Relaxed crystal structures

Ba3Nb2O2(PO4)4 (P-1), relaxed in r2SCAN+rVV10:
{"group": "P-1", "cell": {"a": 4.884, "b": 8.926, "c": 9.529, "alpha": 88.16, "beta": 79.11, "gamma": 79.22}, "sites": [["Ba", "1a", 0, 0, 0], ["Ba", "2i", 0.4807, 0.7734, 0.4097], ["Nb", "2i", 0.2369, 0.6118, 0.7712], ["P", "2i", 0.2037, 0.6322, 0.1377], ["P", "2i", 0.3098, 0.1268, 0.2835], ["O", "2i", 0.0238, 0.7527, 0.2414], ["O", "2i", 0.0357, 0.1872, 0.2209], ["O", "2i", 0.0756, 0.4869, 0.134], ["O", "2i", 0.2353, 0.0743, 0.4361], ["O", "2i", 0.2328, 0.5587, 0.5961], ["O", "2i", 0.2599, 0.6945, 0.986], ["O", "2i", 0.4568, 0.2671, 0.2903], ["O", "2i", 0.4916, 0.5776, 0.189], ["O", "2i", 0.49, 0.0025, 0.1834]]}

CsTa(PO4)2 (C2/m), relaxed in r2SCAN+rVV10:
{"group": "C2/m", "cell": {"a": 8.602, "b": 5.245, "c": 8.717, "beta": 94.29}, "sites": [["Cs", "2a", 0, 0, 0], ["Ta", "2c", 0, 0, 0.5], ["P", "4i", 0.362, 0, 0.6942], ["O", "4i", 0.2183, 0, 0.5742], ["O", "4i", 0.3219, 0, 0.856], ["O", "8j", 0.0398, 0.2635, 0.3467]]}

BaCaP4O12 (P21/c), relaxed in r2SCAN+rVV10:
{"group": "P2_1/c", "cell": {"a": 7.2, "b": 9.148, "c": 16.656, "beta": 114.6}, "sites": [["Ba", "4e", 0.1503, 0.1033, 0.1346], ["Ca", "4e", 0.3446, 0.7446, 0.8442], ["P", "4e", 0.0922, 0.1003, 0.3252], ["P", "4e", 0.2715, 0.7509, 0.542], ["P", "4e", 0.3022, 0.5134, 0.1703], ["P", "4e", 0.3178, 0.1564, 0.9375], ["O", "4e", 0.0139, 0.705, 0.2486], ["O", "4e", 0.0655, 0.5078, 0.151], ["O", "4e", 0.1292, 0.6604, 0.5654], ["O", "4e", 0.1919, 0.0388, 0.8792], ["O", "4e", 0.2096, 0.1853, 0.4157], ["O", "4e", 0.2122, 0.7273, 0.9458], ["O", "4e", 0.2357, 0.5024, 0.81], ["O", "4e", 0.2993, 0.5892, 0.0835], ["O", "4e", 0.3647, 0.1407, 0.6668], ["O", "4e", 0.3916, 0.1423, 0.0354], ["O", "4e", 0.4198, 0.6025, 0.2504], ["O", "4e", 0.5053, 0.1827, 0.9099]]}
